Relaxed structures: Fm-3m Au(100) on P-1 In4Sn3O12(001)

9 cells of Au(100) on 2 of In4Sn3O12(001), with [01-3] along [010]; the film is strained by +4.8% and −4.2% in the plane and −0.1% along its normal. The learned potential PET-MAD placed the film on the substrate, for up to three pairs of terminations. DFT then relaxed up to 6 Å on each side of the interface, with the rest of the substrate held and the rest of the film rigid, and the same atoms of each slab alone.

The interface (Au54In32O96Sn24), relaxed in r2SCAN+rVV10:
206
Lattice="-1.011 6.1835 0 -12.3552 0 0 0 0 50.4" pbc="T T F"
O -7.908 5.146 7.438
O -1.73 5.146 7.438
O -10.549 0.513 7.694
O -4.371 0.513 7.694
In -9.637 5.996 7.826
In -3.459 5.996 7.826
O -8.449 2.102 8.239
O -2.271 2.102 8.239
Sn -10.434 2.302 8.614
Sn -4.256 2.302 8.614
O -10.886 4.237 8.765
O -4.708 4.237 8.765
In -12.871 5.463 9.056
In -6.693 5.463 9.056
O -11.987 1.51 9.635
O -5.81 1.51 9.635
O -9.058 6.157 9.908
O -2.88 6.157 9.908
Sn -7.702 1.959 10.153
Sn -1.524 1.959 10.153
O -7.365 3.924 10.507
O -1.188 3.924 10.507
O -9.685 2.463 10.614
O -3.507 2.463 10.614
In -10.014 4.613 10.909
In -3.836 4.613 10.909
O -11.844 5.729 11.124
O -5.666 5.729 11.124
In -11.041 1.469 11.976
In -4.863 1.469 11.976
O -7.017 1.75 12.086
O -0.84 1.75 12.086
Sn -12.975 4.428 12.448
Sn -6.798 4.428 12.448
O -11.133 3.585 12.614
O -4.955 3.585 12.614
O -8.795 5.096 12.568
O -2.617 5.096 12.568
O -11.831 0.026 13.611
O -5.653 0.026 13.611
O -9.492 1.538 13.565
O -3.315 1.538 13.565
Sn -7.66 0.689 13.713
Sn -1.483 0.689 13.713
O -7.43 3.447 14.159
O -1.252 3.447 14.159
In -9.604 3.617 14.223
In -3.426 3.617 14.223
O -9.826 5.559 14.993
O -3.649 5.559 14.993
In -10.676 0.572 15.305
In -4.499 0.572 15.305
O -7.05 1.214 15.639
O -0.872 1.214 15.639
O -10.948 2.712 15.57
O -4.77 2.712 15.57
Sn -12.858 3.192 16.08
Sn -6.68 3.192 16.08
O -12.632 5.202 16.458
O -6.454 5.202 16.458
O -8.615 3.563 16.704
O -2.437 3.563 16.704
In -8.811 5.768 16.893
In -2.633 5.768 16.893
O -9.643 0.825 17.213
O -3.465 0.825 17.213
Sn -9.952 2.673 18.019
Sn -3.774 2.673 18.019
O -12.04 2.927 17.965
O -5.862 2.927 17.965
In -11.936 5.586 18.501
In -5.759 5.586 18.501
O -6.827 0.025 18.682
O -0.65 0.025 18.682
O -10.047 4.69 18.678
O -3.869 4.69 18.678
O -10.704 1.329 19.575
O -4.527 1.329 19.575
O -8.496 2.848 19.579
O -2.318 2.848 19.579
In -6.606 1.951 19.756
In -0.429 1.951 19.756
Sn -8.591 4.865 20.239
Sn -2.413 4.865 20.239
O -12.68 4.611 20.292
O -6.503 4.611 20.292
O -7.889 0.529 21.045
O -1.711 0.529 21.045
In -9.732 1.77 21.364
In -3.554 1.77 21.364
O -9.928 3.975 21.553
O -3.75 3.975 21.553
O -12.088 2.336 21.799
O -5.911 2.336 21.799
Sn -11.863 4.346 22.178
Sn -5.685 4.346 22.178
O -10.482 0.14 22.618
O -4.304 0.14 22.618
O -7.595 4.826 22.687
O -1.417 4.826 22.687
In -6.855 0.782 22.952
In -0.678 0.782 22.952
O -8.716 1.979 23.264
O -2.539 1.979 23.264
In -8.939 3.92 24.035
In -2.761 3.92 24.035
O -11.113 4.09 24.098
O -4.935 4.09 24.098
Sn -9.871 0.665 24.544
Sn -3.694 0.665 24.544
O -11.879 1.328 24.646
O -5.701 1.328 24.646
O -9.05 6 24.692
O -2.873 6 24.692
O -3.576 2.448 25.675
O -9.755 2.456 25.66
O -7.415 3.971 25.663
O -1.254 3.965 25.67
Sn -11.766 3.113 25.783
Sn -5.579 3.106 25.793
O -11.515 5.81 26.177
O -5.331 5.838 26.206
In -7.507 6.053 26.321
In -1.325 6.055 26.3
O -6.714 1.81 27.095
O -0.571 1.807 27.098
In -8.573 2.967 27.333
In -2.421 2.962 27.36
O -11.166 3.618 27.7
O -4.966 3.627 27.72
O -8.864 5.122 27.714
O -2.697 5.144 27.701
Sn -10.814 5.576 28.117
Sn -4.66 5.6 28.151
O -9.593 1.411 28.344
O -3.428 1.442 28.454
O -12.723 5.949 28.609
O -6.565 5.955 28.651
In -11.861 2.03 29.022
In -5.696 2.059 29.067
O -7.692 3.244 29.325
O -1.527 3.286 29.385
Sn -1.893 5.221 29.749
Sn -8.027 5.172 29.862
O -10.069 5.523 30.064
O -3.899 5.46 30.07
In -8.883 1.637 30.349
O -0.749 0.934 30.438
O -6.915 0.945 30.485
In -2.712 1.716 30.466
O -10.692 2.552 30.658
O -4.617 2.504 30.845
Au -4.72 4.145 32.447
Au -7.574 4.589 32.497
Au -5.574 1.123 32.613
Au -11.48 2.722 32.642
Au -10.395 5.447 32.608
Au -13.253 5.941 32.578
Au -1.926 3.361 32.672
Au -2.69 0.543 32.917
Au -8.428 1.979 32.959
Au -7.396 0.166 34.712
Au -10.39 0.912 34.672
Au -0.793 1.63 34.697
Au -3.798 2.352 34.677
Au -6.524 2.994 34.708
Au -12.28 4.375 34.699
Au -5.637 5.658 34.666
Au -9.485 3.74 34.753
Au -2.769 5 34.817
Au -8.44 1.952 36.736
Au -2.741 0.614 36.752
Au -5.581 1.239 36.752
Au -11.296 2.646 36.763
Au -1.797 3.302 36.787
Au -4.674 4.021 36.789
Au -7.526 4.684 36.782
Au -10.388 5.429 36.782
Au -13.243 6.077 36.771
Au -7.48 0.237 38.815
Au -10.338 0.924 38.815
Au -0.841 1.611 38.815
Au -3.698 2.299 38.815
Au -6.556 2.986 38.815
Au -9.414 3.673 38.815
Au -12.272 4.36 38.815
Au -2.775 5.047 38.815
Au -5.633 5.734 38.815
Au -2.739 0.573 40.883
Au -5.597 1.26 40.883
Au -8.455 1.947 40.883
Au -11.313 2.634 40.883
Au -1.816 3.321 40.883
Au -4.674 4.008 40.883
Au -7.532 4.695 40.883
Au -10.39 5.382 40.883
Au -13.248 6.069 40.883
Au -7.485 0.229 42.923
Au -10.343 0.916 42.923
Au -0.846 1.603 42.923
Au -3.704 2.291 42.923
Au -6.562 2.978 42.923
Au -9.42 3.665 42.923
Au -12.278 4.352 42.923
Au -2.781 5.039 42.923
Au -5.638 5.726 42.923

The strained slab of Fm-3m Au(100) alone (Au54), relaxed in r2SCAN+rVV10:
54
Lattice="-1.011 6.1835 0 -12.3552 0 0 0 0 24" pbc="T T F"
Au -2.752 0.598 6.863
Au -5.61 1.285 6.863
Au -8.468 1.973 6.863
Au -11.326 2.659 6.863
Au -1.829 3.347 6.863
Au -4.686 4.034 6.863
Au -7.544 4.721 6.863
Au -10.402 5.408 6.863
Au -13.26 6.095 6.863
Au -7.503 0.255 8.903
Au -10.361 0.942 8.903
Au -0.864 1.629 8.903
Au -3.722 2.316 8.903
Au -6.58 3.003 8.903
Au -9.438 3.69 8.903
Au -12.296 4.377 8.903
Au -2.799 5.064 8.903
Au -5.656 5.751 8.903
Au -2.754 0.6 10.969
Au -5.612 1.287 10.969
Au -8.47 1.974 10.969
Au -11.328 2.661 10.969
Au -1.831 3.348 10.969
Au -4.689 4.035 10.969
Au -7.547 4.722 10.969
Au -10.405 5.409 10.969
Au -13.262 6.096 10.969
Au -7.498 0.259 13.029
Au -10.356 0.946 13.029
Au -0.859 1.633 13.029
Au -3.717 2.32 13.029
Au -6.575 3.007 13.029
Au -9.433 3.694 13.029
Au -12.291 4.381 13.029
Au -2.793 5.068 13.029
Au -5.651 5.755 13.029
Au -2.758 0.594 15.097
Au -5.616 1.281 15.097
Au -8.473 1.968 15.097
Au -11.331 2.655 15.097
Au -1.834 3.342 15.097
Au -4.692 4.029 15.097
Au -7.55 4.717 15.097
Au -10.408 5.404 15.097
Au -13.266 6.091 15.097
Au -7.504 0.251 17.137
Au -10.362 0.938 17.137
Au -0.865 1.625 17.137
Au -3.723 2.312 17.137
Au -6.58 2.999 17.137
Au -9.438 3.686 17.137
Au -12.296 4.373 17.137
Au -2.799 5.06 17.137
Au -5.657 5.747 17.137

The interface (Au54In32O96Sn24), relaxed in r2SCAN+rVV10:
206
Lattice="-1.011 6.1835 0 -12.3552 0 0 0 0 50.4" pbc="T T F"
O -8.247 0.141 7.127
O -2.07 0.141 7.127
Sn -8.162 1.909 7.873
Sn -1.984 1.909 7.873
O -10.046 2.599 7.901
O -3.868 2.599 7.901
O -7.559 3.777 8.023
O -1.381 3.777 8.023
In -9.957 4.721 8.304
In -3.779 4.721 8.304
O -11.799 5.727 8.682
O -5.621 5.727 8.682
In -11.055 1.475 9.467
In -4.878 1.475 9.467
O -7.025 1.602 9.508
O -0.847 1.602 9.508
Sn -12.955 4.452 9.865
Sn -6.777 4.452 9.865
O -8.795 5.099 10.033
O -2.618 5.099 10.033
O -11.161 3.542 10.128
O -4.983 3.542 10.128
O -9.461 1.539 10.985
O -3.283 1.539 10.985
O -11.831 0.039 11.094
O -5.654 0.039 11.094
Sn -7.656 0.647 11.22
Sn -1.478 0.647 11.22
O -7.441 3.483 11.618
O -1.264 3.483 11.618
In -9.606 3.615 11.674
In -3.429 3.615 11.674
O -9.839 5.556 12.468
O -3.661 5.556 12.468
In -10.676 0.572 12.773
In -4.499 0.572 12.773
O -10.948 2.712 13.038
O -4.77 2.712 13.038
O -7.05 1.214 13.107
O -0.872 1.214 13.107
Sn -12.858 3.192 13.547
Sn -6.68 3.192 13.547
O -12.632 5.202 13.926
O -6.454 5.202 13.926
O -8.615 3.563 14.172
O -2.437 3.563 14.172
In -8.811 5.768 14.361
In -2.633 5.768 14.361
O -9.643 0.825 14.68
O -3.465 0.825 14.68
O -12.04 2.927 15.433
O -5.862 2.927 15.433
Sn -9.952 2.673 15.486
Sn -3.774 2.673 15.486
In -11.936 5.586 15.969
In -5.759 5.586 15.969
O -6.827 0.025 16.15
O -0.65 0.025 16.15
O -10.047 4.69 16.146
O -3.869 4.69 16.146
O -10.704 1.329 17.043
O -4.527 1.329 17.043
O -8.496 2.848 17.047
O -2.318 2.848 17.047
In -6.606 1.951 17.224
In -0.429 1.951 17.224
Sn -8.591 4.865 17.706
Sn -2.413 4.865 17.706
O -12.68 4.611 17.76
O -6.503 4.611 17.76
O -7.889 0.529 18.512
O -1.711 0.529 18.512
In -9.732 1.77 18.832
In -3.554 1.77 18.832
O -9.928 3.975 19.021
O -3.75 3.975 19.021
O -12.088 2.336 19.267
O -5.911 2.336 19.267
Sn -11.863 4.346 19.645
Sn -5.685 4.346 19.645
O -10.482 0.14 20.085
O -4.304 0.14 20.085
O -7.595 4.826 20.155
O -1.417 4.826 20.155
In -6.855 0.782 20.42
In -0.678 0.782 20.42
O -8.716 1.979 20.732
O -2.539 1.979 20.732
In -8.939 3.92 21.502
In -2.761 3.92 21.502
O -11.113 4.09 21.566
O -4.935 4.09 21.566
Sn -9.871 0.665 22.011
Sn -3.694 0.665 22.011
O -11.879 1.328 22.114
O -5.701 1.328 22.114
O -9.05 6 22.16
O -2.873 6 22.16
O -7.41 3.953 23.111
O -1.232 3.953 23.111
O -9.748 2.441 23.157
O -3.57 2.441 23.157
Sn -11.755 3.104 23.259
Sn -5.578 3.104 23.259
O -11.525 5.862 23.705
O -5.347 5.862 23.705
In -7.521 6.032 23.769
In -1.343 6.032 23.769
O -6.732 1.79 24.539
O -0.555 1.79 24.539
In -8.593 2.986 24.851
In -2.416 2.986 24.851
O -8.865 5.126 25.116
O -2.688 5.126 25.116
O -11.144 3.628 25.185
O -4.967 3.628 25.185
Sn -10.768 5.627 25.595
Sn -4.619 5.611 25.629
O -9.502 1.423 26.021
O -3.342 1.408 26.038
O -12.712 6.019 26.147
O -6.561 5.991 26.253
In -11.927 2.036 26.422
In -5.714 2.008 26.436
O -7.599 3.187 26.811
O -1.458 3.239 26.799
Sn -1.732 5.147 27.368
O -9.962 5.28 27.446
Sn -7.914 5.057 27.524
O -3.766 5.179 27.463
O -0.804 0.961 28.127
In -8.88 1.771 28.139
In -2.715 1.799 28.187
O -4.774 2.395 28.233
O -10.921 2.478 28.17
O -7.008 0.841 28.358
O -12.781 5.157 28.927
O -6.515 5.048 29.01
O -8.795 3.735 29.259
In -4.554 4.405 29.312
In -10.785 4.508 29.25
O -2.65 3.578 29.467
Sn -5.432 1.002 29.744
Sn -11.671 1.195 29.653
O -9.747 0.537 29.766
O -3.487 0.456 29.762
O -5.7 2.851 30.632
O -11.84 3.089 30.551
In -7.477 4.045 30.828
In -1.258 4.302 30.793
O -0.261 0.275 31.137
O -7.038 6.083 31.384
Au -9.198 3.381 32.906
Au -5.266 5.49 32.943
Au -7.597 0.086 32.962
Au -10.266 0.699 32.965
Au -0.741 1.389 32.986
Au -3.519 1.996 32.994
Au -6.338 2.745 33.067
Au -11.991 4.092 33.082
Au -2.63 4.611 33.108
Au -2.542 0.279 35.048
Au -5.394 0.965 35.015
Au -7.337 4.498 34.996
Au -10.173 5.141 35.016
Au -13.064 5.807 35.038
Au -8.244 1.73 35.067
Au -11.048 2.356 35.067
Au -1.531 2.969 35.081
Au -4.514 3.72 35.064
Au -10.115 0.643 37.112
Au -0.626 1.299 37.12
Au -3.492 2.018 37.098
Au -6.353 2.713 37.088
Au -9.198 3.42 37.098
Au -12.049 4.089 37.091
Au -2.562 4.736 37.071
Au -5.427 5.457 37.105
Au -8.277 6.15 37.085
Au -2.517 0.3 39.141
Au -5.375 0.987 39.141
Au -8.233 1.674 39.141
Au -11.091 2.361 39.141
Au -1.594 3.048 39.141
Au -4.452 3.735 39.141
Au -7.31 4.422 39.141
Au -10.168 5.109 39.141
Au -13.026 5.796 39.141
Au -10.132 0.635 41.208
Au -0.635 1.322 41.208
Au -3.493 2.009 41.208
Au -6.35 2.696 41.208
Au -9.208 3.383 41.208
Au -12.066 4.07 41.208
Au -2.569 4.757 41.208
Au -5.427 5.444 41.208
Au -8.285 6.131 41.208
Au -2.523 0.292 43.248
Au -5.381 0.979 43.248
Au -8.239 1.666 43.248
Au -11.097 2.353 43.248
Au -1.599 3.04 43.248
Au -4.457 3.727 43.248
Au -7.315 4.414 43.248
Au -10.173 5.101 43.248
Au -13.031 5.788 43.248
